Relaxed structures from a DFT study of these cases:
- the reaction C2H3O2* + H2 → AcOH + H* at a full inhibitor layer of acetic acid (bound by AcOH → C2H3O2* + ½ H2; 7.4 per nm²) on bare W(110)
- H2 adsorbed on a full inhibitor layer of acetic acid (bound by AcOH → C2H3O2* + ½ H2; 7.4 per nm²) on bare W(110)

They can include metastable forms and reference structures, such as a clean host or a free molecule. Learned potentials proposed many of the starting structures, and made any amorphous part.

A slab (C22H33O22W84), relaxed in r2SCAN+rVV10 with the first 42 atoms held:
161
Lattice="12.9382 0 0 -5.9863 11.47 0 0 0 27.5" pbc="T T F"
W 3.862 0.273 6
W 11.586 0.819 6
W 6.373 1.365 6
W 1.159 1.912 6
W 8.883 2.458 6
W 3.669 3.004 6
W -1.545 3.55 6
W 6.179 4.096 6
W 0.965 4.643 6
W 8.69 5.189 6
W 3.476 5.735 6
W -1.738 6.281 6
W 5.986 6.827 6
W 0.772 7.374 6
W 8.497 7.92 6
W 3.283 8.466 6
W -1.931 9.012 6
W 5.793 9.558 6
W 0.579 10.104 6
W -4.635 10.651 6
W 3.09 11.197 6
W 0 0 8.235
W 7.724 0.546 8.235
W 2.51 1.092 8.235
W 10.235 1.639 8.235
W 5.021 2.185 8.235
W -0.193 2.731 8.235
W 7.531 3.277 8.235
W 2.317 3.823 8.235
W 10.042 4.37 8.235
W 4.828 4.916 8.235
W -0.386 5.462 8.235
W 7.338 6.008 8.235
W 2.124 6.554 8.235
W -3.09 7.101 8.235
W 4.635 7.647 8.235
W -0.579 8.193 8.235
W 7.145 8.739 8.235
W 1.931 9.285 8.235
W -3.283 9.832 8.235
W 4.441 10.378 8.235
W -0.772 10.924 8.235
W -1.554 3.553 10.45
W 3.856 0.275 10.466
W 11.586 0.814 10.457
W 6.369 1.365 10.481
W 1.159 1.917 10.459
W 8.88 2.456 10.459
W 3.673 3.013 10.469
W 6.171 4.091 10.478
W 0.974 4.64 10.464
W 8.68 5.191 10.457
W 3.483 5.731 10.47
W -1.728 6.285 10.455
W 5.977 6.824 10.474
W 0.777 7.37 10.478
W 8.5 7.92 10.454
W 3.283 8.463 10.467
W -1.928 9.011 10.45
W 5.796 9.564 10.473
W 0.578 10.106 10.46
W -4.628 10.652 10.46
W 3.089 11.194 10.454
W -0.215 2.735 12.631
W 10.037 4.369 12.638
W 12.923 0.024 12.659
W 7.728 0.524 12.68
W 2.527 1.081 12.669
W 10.195 1.659 12.661
W 5.021 2.178 12.691
W 7.51 3.269 12.671
W 2.293 3.83 12.69
W -0.398 5.473 12.655
W 7.36 5.981 12.659
W 2.142 6.543 12.682
W -3.094 7.12 12.652
W 4.667 7.655 12.674
W -0.58 8.184 12.682
W 7.155 8.761 12.652
W 1.97 9.258 12.661
W -3.291 9.826 12.678
W 4.44 10.405 12.676
W -0.752 10.889 12.654
W 4.812 4.929 12.782
O 12.709 0.016 14.73
O 2.526 0.823 14.747
O 10.146 1.946 14.739
O -0.122 2.845 14.701
O 7.327 3.119 14.741
O 1.952 3.635 14.736
O 9.977 4.165 14.71
O -0.429 5.679 14.723
O 7.653 6.07 14.704
O -3.262 6.982 14.707
O 6.969 8.691 14.718
O 2.054 9.02 14.731
O -3.271 10.071 14.738
O -0.543 10.895 14.719
O 7.51 0.257 14.762
O 5.278 2.246 14.772
O 4.832 4.997 14.753
O 2.25 6.804 14.773
O -0.619 7.9 14.76
O 4.91 7.855 14.762
O 4.647 10.677 14.752
C 10.002 3.058 15.323
C 0.909 3.23 15.324
C 8.658 6.525 15.314
C -0.585 6.775 15.339
C 2.264 7.934 15.346
C 5.933 8.317 15.348
C -3.339 11.18 15.341
C 0.528 11.186 15.329
C 5.641 11.211 15.328
C 6.324 2.655 15.362
C 4.855 5.077 16.053
H 3.558 3.434 16.428
H 2.8 5.003 16.487
O 5.757 5.603 16.69
C 11.53 0.122 16.77
H 11.658 1.2 16.824
C 9.833 3.1 16.809
C 0.866 3.176 16.82
C 3.697 4.457 16.769
C 8.676 6.565 16.806
C -0.718 6.7 16.826
C 2.553 8.004 16.813
C 5.929 8.474 16.834
C 0.588 10.822 16.778
C -3.284 11.182 16.835
C 6.411 2.571 16.854
H 0.384 9.754 16.852
H 9.001 3.76 17.045
H 2.956 8.986 17.049
H 7.238 1.914 17.12
H -0.108 2.828 17.147
H -1.446 5.929 17.073
H 3.261 7.227 17.093
H 8.901 7.585 17.124
H 5.084 9.09 17.13
H 3.291 0.562 17.182
H 9.646 2.109 17.211
H 1.636 2.498 17.187
H 1.062 4.158 17.248
H 9.482 5.93 17.169
H 7.726 6.229 17.206
H -1.027 7.655 17.245
H 6.858 8.936 17.159
H -2.86 10.248 17.198
H 1.565 11.046 17.201
H -4.299 11.292 17.227
H 4.575 11.318 17.183
H 5.485 2.189 17.274
H 10.733 3.517 17.27
H 6.616 3.561 17.262
H 0.233 6.389 17.263
H 5.812 7.498 17.297
H 6.344 11.133 17.349
H -0.192 11.343 17.333
H 1.64 7.869 17.395
H 3.866 4.505 17.844

A slab (C22H35O22W84), relaxed in r2SCAN+rVV10 with the first 42 atoms held:
163
Lattice="12.9382 0 0 -5.9863 11.47 0 0 0 27.5" pbc="T T F"
W 3.862 0.273 6
W 11.586 0.819 6
W 6.373 1.365 6
W 1.159 1.912 6
W 8.883 2.458 6
W 3.669 3.004 6
W -1.545 3.55 6
W 6.179 4.096 6
W 0.965 4.643 6
W 8.69 5.189 6
W 3.476 5.735 6
W -1.738 6.281 6
W 5.986 6.827 6
W 0.772 7.374 6
W 8.497 7.92 6
W 3.283 8.466 6
W -1.931 9.012 6
W 5.793 9.558 6
W 0.579 10.104 6
W -4.635 10.651 6
W 3.09 11.197 6
W 0 0 8.235
W 7.724 0.546 8.235
W 2.51 1.092 8.235
W 10.235 1.639 8.235
W 5.021 2.185 8.235
W -0.193 2.731 8.235
W 7.531 3.277 8.235
W 2.317 3.823 8.235
W 10.042 4.37 8.235
W 4.828 4.916 8.235
W -0.386 5.462 8.235
W 7.338 6.008 8.235
W 2.124 6.554 8.235
W -3.09 7.101 8.235
W 4.635 7.647 8.235
W -0.579 8.193 8.235
W 7.145 8.739 8.235
W 1.931 9.285 8.235
W -3.283 9.832 8.235
W 4.441 10.378 8.235
W -0.772 10.924 8.235
W -1.554 3.553 10.449
W -1.929 9.011 10.449
W 3.856 0.275 10.466
W 11.586 0.814 10.457
W 6.37 1.365 10.481
W 1.159 1.918 10.459
W 8.881 2.455 10.459
W 3.673 3.013 10.469
W 6.172 4.092 10.478
W 0.973 4.64 10.464
W 8.68 5.191 10.457
W 3.483 5.73 10.47
W -1.729 6.286 10.455
W 5.978 6.823 10.474
W 0.776 7.37 10.477
W 8.501 7.92 10.455
W 3.282 8.463 10.468
W 5.797 9.564 10.473
W 0.578 10.106 10.461
W -4.629 10.651 10.46
W 3.089 11.195 10.454
W -0.216 2.736 12.631
W 10.037 4.369 12.637
W -0.013 0.024 12.659
W 7.728 0.522 12.68
W 2.527 1.08 12.669
W 10.195 1.659 12.662
W 5.024 2.181 12.69
W 7.512 3.268 12.671
W 2.294 3.833 12.691
W -0.399 5.475 12.656
W 7.362 5.982 12.659
W 2.141 6.54 12.681
W -3.096 7.119 12.654
W 4.666 7.655 12.669
W -0.582 8.187 12.68
W 7.154 8.764 12.655
W 1.972 9.258 12.66
W -3.292 9.827 12.678
W 4.442 10.407 12.677
W -0.753 10.889 12.654
W 4.811 4.927 12.782
O 12.714 0.018 14.728
O 2.529 0.824 14.747
O 10.148 1.946 14.74
O -0.124 2.849 14.7
O 7.329 3.117 14.741
O 1.949 3.64 14.737
O 9.978 4.165 14.71
O -0.428 5.686 14.727
O 7.649 6.069 14.704
O -3.268 6.987 14.71
O 6.961 8.688 14.722
O 2.059 9.014 14.733
O -3.269 10.071 14.739
O -0.542 10.896 14.721
O 7.512 0.256 14.761
O 5.28 2.244 14.771
O 4.833 4.995 14.752
O 2.249 6.798 14.767
O -0.621 7.906 14.755
O 4.901 7.854 14.756
O 4.652 10.681 14.753
C 10.006 3.059 15.323
C 0.906 3.233 15.324
C 8.65 6.532 15.316
C -0.588 6.783 15.338
C 2.261 7.926 15.346
C 5.921 8.315 15.348
C -3.336 11.181 15.341
C 0.53 11.184 15.329
C 5.646 11.215 15.328
C 6.327 2.651 15.361
C 4.859 5.064 16.052
H 3.562 3.408 16.402
H 2.815 4.98 16.516
O 5.75 5.605 16.693
C 11.54 0.127 16.77
H 11.689 1.202 16.825
C 9.839 3.104 16.809
C 0.862 3.171 16.82
C 3.714 4.421 16.769
C 8.659 6.575 16.808
C -0.741 6.714 16.824
C 2.527 7.978 16.818
C 5.9 8.478 16.833
H 0.409 9.747 16.849
C 0.595 10.819 16.778
C -3.282 11.181 16.835
C 6.415 2.563 16.853
H 8.975 3.725 17.04
H -1.587 6.065 17.048
H 7.25 1.916 17.117
H -0.129 2.877 17.147
H 3.266 7.226 17.088
H -3.946 7.562 17.131
H 2.878 8.97 17.09
H 5.064 9.115 17.111
H 3.28 0.569 17.184
H 9.698 2.11 17.222
H 1.593 2.444 17.176
H 9.382 5.849 17.179
H 7.677 6.333 17.198
H 6.834 8.92 17.17
H -2.845 10.253 17.197
H 1.568 11.057 17.202
H -4.299 11.275 17.227
H 4.581 11.338 17.181
H 5.494 2.167 17.272
H 6.607 3.554 17.265
H 10.716 3.57 17.265
H 1.117 4.133 17.259
H 0.143 6.255 17.27
H 5.754 7.508 17.299
H -0.915 7.7 17.251
H 6.345 11.123 17.349
H -0.194 11.326 17.333
H 1.611 7.778 17.379
H 3.9 4.44 17.842
H 2.001 5.714 19.268
H 1.382 5.727 19.679

A slab (C22H35O22W84), relaxed in r2SCAN+rVV10 with the first 42 atoms held:
163
Lattice="12.9382 0 0 -5.9863 11.47 0 0 0 27.5" pbc="T T F"
W 3.862 0.273 6
W 11.586 0.819 6
W 6.373 1.365 6
W 1.159 1.912 6
W 8.883 2.458 6
W 3.669 3.004 6
W -1.545 3.55 6
W 6.179 4.096 6
W 0.965 4.643 6
W 8.69 5.189 6
W 3.476 5.735 6
W -1.738 6.281 6
W 5.986 6.827 6
W 0.772 7.374 6
W 8.497 7.92 6
W 3.283 8.466 6
W -1.931 9.012 6
W 5.793 9.558 6
W 0.579 10.104 6
W -4.635 10.651 6
W 3.09 11.197 6
W 0 0 8.235
W 7.724 0.546 8.235
W 2.51 1.092 8.235
W 10.235 1.639 8.235
W 5.021 2.185 8.235
W -0.193 2.731 8.235
W 7.531 3.277 8.235
W 2.317 3.823 8.235
W 10.042 4.37 8.235
W 4.828 4.916 8.235
W -0.386 5.462 8.235
W 7.338 6.008 8.235
W 2.124 6.554 8.235
W -3.09 7.101 8.235
W 4.635 7.647 8.235
W -0.579 8.193 8.235
W 7.145 8.739 8.235
W 1.931 9.285 8.235
W -3.283 9.832 8.235
W 4.441 10.378 8.235
W -0.772 10.924 8.235
W -1.554 3.553 10.45
W -1.928 9.011 10.448
W 3.856 0.275 10.465
W 11.586 0.814 10.457
W 6.37 1.365 10.481
W 1.159 1.917 10.459
W 8.881 2.455 10.459
W 3.673 3.013 10.469
W 6.171 4.092 10.477
W 0.974 4.64 10.464
W 8.68 5.191 10.457
W 3.483 5.731 10.47
W -1.729 6.285 10.455
W 5.977 6.824 10.474
W 0.777 7.37 10.477
W 8.5 7.92 10.455
W 3.282 8.463 10.467
W 5.796 9.564 10.472
W 0.578 10.106 10.461
W -4.628 10.652 10.459
W 3.089 11.195 10.454
W -0.214 2.735 12.631
W 10.037 4.368 12.637
W 12.924 0.024 12.659
W 7.728 0.523 12.679
W 2.528 1.08 12.669
W 10.194 1.659 12.663
W 5.022 2.18 12.69
W 7.512 3.269 12.671
W 2.293 3.831 12.69
W -0.399 5.474 12.654
W 7.361 5.981 12.659
W 2.141 6.544 12.682
W -3.094 7.12 12.652
W 4.666 7.654 12.674
W -0.58 8.186 12.68
W 7.154 8.763 12.652
W 1.97 9.259 12.662
W -3.291 9.826 12.678
W 4.441 10.406 12.676
W -0.754 10.888 12.654
W 4.812 4.928 12.782
O 12.711 0.017 14.73
O 2.528 0.823 14.747
O 10.147 1.947 14.74
O -0.123 2.846 14.701
O 7.328 3.119 14.741
O 1.95 3.64 14.736
O 9.978 4.166 14.709
O -0.43 5.68 14.722
O 7.652 6.071 14.704
O -3.263 6.984 14.707
O 6.967 8.691 14.719
O 2.055 9.018 14.732
O -3.27 10.071 14.737
O -0.544 10.895 14.719
O 7.51 0.257 14.763
O 5.279 2.246 14.771
O 4.83 4.995 14.753
O 2.25 6.802 14.773
O -0.619 7.901 14.758
O 4.907 7.856 14.761
O 4.648 10.679 14.752
C 10.003 3.06 15.323
C 0.907 3.232 15.324
C 8.657 6.529 15.314
C -0.586 6.776 15.338
C 2.264 7.932 15.347
C 5.93 8.317 15.348
C -3.337 11.179 15.34
C 0.527 11.186 15.329
C 5.642 11.213 15.328
C 6.324 2.656 15.361
C 4.855 5.077 16.053
H 3.557 3.433 16.428
H 2.801 5.003 16.491
O 5.756 5.605 16.689
C 11.532 0.126 16.77
H 11.669 1.203 16.823
C 9.833 3.104 16.809
C 0.862 3.178 16.82
C 3.699 4.455 16.771
C 8.673 6.575 16.806
C -0.723 6.703 16.824
C 2.55 8 16.815
C 5.922 8.476 16.834
C 0.587 10.823 16.779
C -3.279 11.175 16.834
C 6.411 2.572 16.853
H 0.387 9.754 16.853
H 8.995 3.758 17.043
H 7.238 1.916 17.12
H -0.119 2.851 17.147
H -1.465 5.944 17.069
H 3.262 7.227 17.094
H 8.913 7.593 17.119
H 2.945 8.984 17.055
H 5.08 9.097 17.126
H 3.264 0.575 17.187
H 9.653 2.112 17.214
H 1.616 2.479 17.184
H 9.47 5.929 17.173
H 7.719 6.252 17.207
H -1.019 7.662 17.242
H 6.853 8.934 17.16
H -2.818 10.256 17.189
H 1.561 11.051 17.204
H -4.296 11.242 17.23
H 4.575 11.329 17.181
H 5.485 2.188 17.273
H 10.728 3.529 17.27
H 6.613 3.561 17.262
H 1.083 4.152 17.251
H 0.221 6.375 17.264
H 5.799 7.501 17.298
H -0.198 11.341 17.331
H 1.636 7.857 17.394
H 6.341 11.132 17.351
H 3.869 4.501 17.846
H -2.599 8.686 19.594
H -1.863 8.751 19.664

A slab (C22H33O22W84), relaxed in r2SCAN+rVV10 with the first 42 atoms held:
161
Lattice="12.9382 0 0 -5.9863 11.47 0 0 0 27.5" pbc="T T F"
W 3.862 0.273 6
W 11.586 0.819 6
W 6.373 1.365 6
W 1.159 1.912 6
W 8.883 2.458 6
W 3.669 3.004 6
W -1.545 3.55 6
W 6.179 4.096 6
W 0.965 4.643 6
W 8.69 5.189 6
W 3.476 5.735 6
W -1.738 6.281 6
W 5.986 6.827 6
W 0.772 7.374 6
W 8.497 7.92 6
W 3.283 8.466 6
W -1.931 9.012 6
W 5.793 9.558 6
W 0.579 10.104 6
W -4.635 10.651 6
W 3.09 11.197 6
W 0 0 8.235
W 7.724 0.546 8.235
W 2.51 1.092 8.235
W 10.235 1.639 8.235
W 5.021 2.185 8.235
W -0.193 2.731 8.235
W 7.531 3.277 8.235
W 2.317 3.823 8.235
W 10.042 4.37 8.235
W 4.828 4.916 8.235
W -0.386 5.462 8.235
W 7.338 6.008 8.235
W 2.124 6.554 8.235
W -3.09 7.101 8.235
W 4.635 7.647 8.235
W -0.579 8.193 8.235
W 7.145 8.739 8.235
W 1.931 9.285 8.235
W -3.283 9.832 8.235
W 4.441 10.378 8.235
W -0.772 10.924 8.235
W -1.928 9.013 10.448
W 3.857 0.275 10.465
W 11.586 0.814 10.458
W 6.371 1.363 10.48
W 1.158 1.918 10.459
W 8.881 2.454 10.459
W 3.672 3.012 10.468
W -1.553 3.554 10.451
W 6.171 4.091 10.476
W 0.971 4.641 10.465
W 8.68 5.191 10.456
W 3.483 5.73 10.469
W -1.728 6.286 10.457
W 5.976 6.824 10.472
W 0.777 7.371 10.475
W 8.501 7.92 10.454
W 3.281 8.463 10.471
W 5.796 9.564 10.471
W 0.58 10.105 10.463
W -4.628 10.653 10.459
W 3.089 11.193 10.457
W -0.216 2.738 12.633
W 10.036 4.369 12.638
W 7.158 8.763 12.648
W -0.014 0.025 12.659
W 7.73 0.518 12.68
W 2.527 1.083 12.668
W 10.195 1.659 12.662
W 5.024 2.179 12.688
W 7.512 3.266 12.669
W 2.291 3.83 12.69
W -0.404 5.48 12.664
W 7.358 5.979 12.653
W 2.139 6.538 12.674
W -3.1 7.122 12.653
W 4.673 7.655 12.674
W -0.58 8.191 12.675
W 1.976 9.251 12.675
W -3.289 9.83 12.677
W 4.443 10.404 12.678
W -0.753 10.891 12.655
W 4.811 4.926 12.779
O 12.713 0.021 14.73
O 2.523 0.832 14.744
O 10.147 1.947 14.74
O -0.125 2.859 14.705
O 7.331 3.114 14.739
O 1.945 3.659 14.736
O 9.971 4.165 14.708
O 4.825 4.988 14.75
O -0.463 5.711 14.75
O 7.638 6.053 14.697
O -3.282 6.979 14.712
O -0.634 7.933 14.739
O 6.986 8.693 14.711
O -3.271 10.08 14.739
O -0.545 10.895 14.72
O 7.515 0.241 14.764
O 5.284 2.238 14.769
O 2.247 6.76 14.75
O 4.927 7.86 14.76
O 2.074 8.979 14.764
O 4.652 10.681 14.751
C 10 3.059 15.323
C 0.9 3.262 15.326
C 8.644 6.501 15.313
C -0.636 6.818 15.34
C 5.949 8.327 15.344
C -3.345 11.19 15.339
C 0.529 11.176 15.33
C 5.644 11.218 15.328
C 6.329 2.648 15.359
C 2.271 7.876 15.352
C 4.851 5.059 16.05
H 3.591 3.365 16.366
H 2.829 4.922 16.571
O 5.714 5.648 16.687
C 11.528 0.14 16.767
H 11.657 1.218 16.812
C 9.833 3.104 16.809
C 0.839 3.262 16.822
C 3.74 4.363 16.771
C 8.659 6.497 16.806
C -0.869 6.834 16.818
C 2.594 7.852 16.813
C 5.951 8.506 16.828
H 0.399 9.733 16.846
C 0.59 10.804 16.778
C -3.301 11.198 16.834
C 6.419 2.562 16.851
H 3.582 7.408 16.926
H 8.998 3.76 17.046
H -1.72 7.481 17.023
H 7.259 1.92 17.115
H 6.861 9.02 17.13
H 5.079 9.083 17.127
H 3.282 0.573 17.18
H 9.653 2.113 17.214
H 1.654 2.668 17.235
H -0.112 2.855 17.151
H 0.946 4.278 17.203
H -1.056 5.83 17.191
H 9.531 5.946 17.153
H 7.743 6.062 17.189
H 8.764 7.527 17.155
H 2.586 8.852 17.238
H -2.891 10.261 17.207
H 1.562 11.04 17.204
H -4.317 11.327 17.217
H 4.571 11.338 17.176
H 5.501 2.161 17.271
H 10.729 3.529 17.267
H 6.605 3.553 17.263
H -0.009 7.256 17.337
H 5.896 7.532 17.307
H -0.199 11.312 17.332
H 1.902 7.208 17.355
H 6.338 11.155 17.354
H 3.954 4.347 17.838

A slab (C20H31O20W84), relaxed in r2SCAN+rVV10 with the first 42 atoms held:
155
Lattice="12.9382 0 0 -5.9863 11.47 0 0 0 27.5" pbc="T T F"
W 3.862 0.273 6
W 11.586 0.819 6
W 6.373 1.365 6
W 1.159 1.912 6
W 8.883 2.458 6
W 3.669 3.004 6
W -1.545 3.55 6
W 6.179 4.096 6
W 0.965 4.643 6
W 8.69 5.189 6
W 3.476 5.735 6
W -1.738 6.281 6
W 5.986 6.827 6
W 0.772 7.374 6
W 8.497 7.92 6
W 3.283 8.466 6
W -1.931 9.012 6
W 5.793 9.558 6
W 0.579 10.104 6
W -4.635 10.651 6
W 3.09 11.197 6
W 0 0 8.235
W 7.724 0.546 8.235
W 2.51 1.092 8.235
W 10.235 1.639 8.235
W 5.021 2.185 8.235
W -0.193 2.731 8.235
W 7.531 3.277 8.235
W 2.317 3.823 8.235
W 10.042 4.37 8.235
W 4.828 4.916 8.235
W -0.386 5.462 8.235
W 7.338 6.008 8.235
W 2.124 6.554 8.235
W -3.09 7.101 8.235
W 4.635 7.647 8.235
W -0.579 8.193 8.235
W 7.145 8.739 8.235
W 1.931 9.285 8.235
W -3.283 9.832 8.235
W 4.441 10.378 8.235
W -0.772 10.924 8.235
W 0.763 7.346 10.448
W 3.866 0.267 10.468
W 11.592 0.819 10.468
W 6.379 1.368 10.485
W 1.162 1.916 10.467
W 8.884 2.464 10.469
W 3.675 3.007 10.462
W -1.552 3.555 10.463
W 6.175 4.095 10.472
W 0.961 4.623 10.457
W 8.679 5.197 10.468
W 3.477 5.732 10.47
W -1.734 6.28 10.47
W 5.971 6.834 10.475
W 8.498 7.92 10.462
W 3.28 8.483 10.451
W -1.926 9.003 10.456
W 5.798 9.57 10.48
W 0.582 10.103 10.466
W -4.624 10.65 10.463
W 3.099 11.217 10.455
W 1.941 9.229 12.549
W 2.14 6.55 12.58
W -0.003 0.03 12.666
W 7.715 0.562 12.696
W 2.549 1.066 12.671
W 10.221 1.684 12.67
W 5.023 2.186 12.675
W -0.182 2.743 12.677
W 7.505 3.289 12.685
W 2.309 3.811 12.679
W 10.041 4.375 12.671
W -0.393 5.464 12.682
W 7.33 6.004 12.662
W -3.113 7.111 12.673
W 4.639 7.662 12.681
W -0.55 8.185 12.688
W 7.146 8.774 12.665
W -3.284 9.813 12.684
W 4.461 10.411 12.704
W -0.749 10.884 12.668
W 4.77 4.949 12.76
H 2.76 10.53 13.571
H 2.76 6.891 14.649
O 12.759 0.02 14.739
O 2.548 0.804 14.739
O 10.209 1.927 14.747
O 5.229 2.312 14.738
O 7.277 3.184 14.749
O 2.113 3.591 14.728
O 9.978 4.141 14.747
O 7.576 6.058 14.75
O -3.313 6.936 14.729
O 4.918 7.812 14.724
O -3.268 10.052 14.745
O -0.554 10.931 14.749
O 7.462 0.38 14.816
O 0.017 2.851 14.765
O 4.661 5.028 14.764
O -0.395 5.727 14.772
O -0.608 7.946 14.766
O 6.958 8.688 14.767
O 4.716 10.64 14.797
C 10.05 3.029 15.348
C 8.616 6.467 15.339
C -3.326 11.165 15.342
C 6.242 2.762 15.352
C 1.084 3.2 15.352
C -0.553 6.836 15.369
C 5.933 8.23 15.352
C 5.717 11.168 15.36
C 0.498 11.267 15.366
C 2.745 6.313 15.597
H 1.859 5.688 15.656
C 3.985 5.468 15.795
H 2.712 7.067 16.384
C 6.228 2.798 16.841
C 9.948 3.026 16.839
C 1.14 3.168 16.845
C 8.685 6.424 16.831
C 5.87 8.161 16.843
H 0.803 9.797 16.832
C 0.614 10.875 16.806
C -3.273 11.172 16.835
C 5.667 11.449 16.828
O 4.326 5.213 16.945
C -0.625 6.841 16.863
H 11.874 1.035 16.978
H 6.059 3.833 17.147
H 9.599 5.912 17.128
H 5.755 7.118 17.145
H 3.212 0.604 17.188
H 9.716 2.028 17.202
H 0.964 2.147 17.19
H 5.402 2.205 17.228
H 7.18 2.443 17.235
H 2.108 3.518 17.198
H 9.18 3.728 17.154
H -1.018 5.893 17.227
H 7.816 5.924 17.25
H 8.748 7.446 17.211
H -1.245 7.669 17.202
H 4.976 8.686 17.184
H -2.768 10.279 17.196
H -4.295 11.176 17.224
H 4.688 11.208 17.234
H 10.903 3.346 17.266
H 0.346 3.799 17.251
H 0.381 6.969 17.273
H 6.756 8.593 17.299
H 6.431 10.871 17.35
H -0.322 11.057 17.332
H 1.438 11.394 17.288

A slab (C22H33O22W84), relaxed in r2SCAN+rVV10 with the first 42 atoms held:
161
Lattice="12.9382 0 0 -5.9863 11.47 0 0 0 27.5" pbc="T T F"
W 3.862 0.273 6
W 11.586 0.819 6
W 6.373 1.365 6
W 1.159 1.912 6
W 8.883 2.458 6
W 3.669 3.004 6
W -1.545 3.55 6
W 6.179 4.096 6
W 0.965 4.643 6
W 8.69 5.189 6
W 3.476 5.735 6
W -1.738 6.281 6
W 5.986 6.827 6
W 0.772 7.374 6
W 8.497 7.92 6
W 3.283 8.466 6
W -1.931 9.012 6
W 5.793 9.558 6
W 0.579 10.104 6
W -4.635 10.651 6
W 3.09 11.197 6
W 0 0 8.235
W 7.724 0.546 8.235
W 2.51 1.092 8.235
W 10.235 1.639 8.235
W 5.021 2.185 8.235
W -0.193 2.731 8.235
W 7.531 3.277 8.235
W 2.317 3.823 8.235
W 10.042 4.37 8.235
W 4.828 4.916 8.235
W -0.386 5.462 8.235
W 7.338 6.008 8.235
W 2.124 6.554 8.235
W -3.09 7.101 8.235
W 4.635 7.647 8.235
W -0.579 8.193 8.235
W 7.145 8.739 8.235
W 1.931 9.285 8.235
W -3.283 9.832 8.235
W 4.441 10.378 8.235
W -0.772 10.924 8.235
W -1.554 3.553 10.45
W -1.929 9.011 10.449
W 3.856 0.274 10.465
W 11.586 0.813 10.457
W 6.37 1.365 10.481
W 1.158 1.918 10.459
W 8.881 2.455 10.458
W 3.673 3.013 10.469
W 6.171 4.092 10.478
W 0.974 4.64 10.464
W 8.68 5.192 10.457
W 3.483 5.731 10.47
W -1.729 6.286 10.455
W 5.977 6.824 10.474
W 0.777 7.37 10.476
W 8.5 7.92 10.454
W 3.282 8.463 10.467
W 5.796 9.563 10.472
W 0.578 10.106 10.461
W -4.628 10.651 10.46
W 3.089 11.194 10.454
W -0.215 2.735 12.631
W 10.037 4.368 12.637
W 12.923 0.023 12.66
W 7.728 0.522 12.678
W 2.527 1.081 12.667
W 10.195 1.659 12.662
W 5.023 2.179 12.69
W 7.513 3.269 12.669
W 2.294 3.833 12.689
W -0.398 5.474 12.655
W 7.361 5.981 12.658
W 2.142 6.543 12.681
W -3.095 7.121 12.653
W 4.667 7.654 12.674
W -0.581 8.186 12.681
W 7.155 8.763 12.652
W 1.969 9.258 12.662
W -3.291 9.827 12.68
W 4.44 10.404 12.675
W -0.753 10.889 12.655
W 4.811 4.927 12.782
O 12.706 0.015 14.732
O 2.518 0.828 14.744
O 10.149 1.946 14.739
O -0.119 2.843 14.702
O 7.332 3.119 14.739
O 1.952 3.639 14.734
O 9.979 4.165 14.709
O -0.433 5.681 14.724
O 7.65 6.066 14.703
O -3.265 6.981 14.708
O 6.971 8.688 14.716
O 2.055 9.016 14.732
O -3.274 10.076 14.742
O 4.644 10.675 14.75
O -0.541 10.895 14.72
O 7.513 0.256 14.761
O 5.284 2.244 14.772
O 4.829 4.995 14.752
O 2.251 6.8 14.773
O -0.621 7.901 14.759
O 4.909 7.856 14.762
C 10.007 3.059 15.323
C 0.913 3.228 15.323
C 8.656 6.521 15.314
C -0.591 6.777 15.338
C 2.267 7.93 15.346
C 5.934 8.316 15.348
C -3.349 11.186 15.341
C 0.531 11.184 15.329
C 5.637 11.207 15.328
C 6.331 2.653 15.36
C 4.856 5.065 16.053
H 3.578 3.399 16.391
H 2.812 4.959 16.533
O 5.745 5.611 16.691
C 11.523 0.114 16.771
H 11.64 1.193 16.827
C 9.848 3.103 16.81
C 0.869 3.181 16.819
C 3.719 4.408 16.77
C 8.672 6.556 16.806
C -0.73 6.706 16.826
C 2.559 7.999 16.813
C 5.934 8.475 16.833
H 0.39 9.75 16.85
C 0.594 10.818 16.777
C -3.301 11.202 16.835
C 6.424 2.568 16.852
H 2.975 8.976 17.046
H 7.255 1.915 17.114
H -0.061 2.73 17.147
H 9.029 3.776 17.054
H -1.428 5.909 17.075
H 3.255 7.212 17.095
H 8.858 7.584 17.126
H 5.082 9.077 17.135
H 3.368 0.516 17.168
H 9.649 2.115 17.214
H 1.712 2.608 17.204
H 0.942 4.189 17.229
H 9.503 5.953 17.169
H 7.734 6.188 17.205
H -1.077 7.653 17.234
H 6.858 8.951 17.152
H -2.984 10.234 17.218
H 1.571 11.041 17.199
H 4.569 11.303 17.181
H -4.294 11.443 17.222
H 5.501 2.18 17.277
H 10.759 3.504 17.264
H 6.625 3.558 17.261
H 0.23 6.438 17.271
H 5.835 7.497 17.298
H -0.186 11.338 17.334
H 1.644 7.881 17.396
H 6.339 11.131 17.351
H 3.911 4.417 17.842
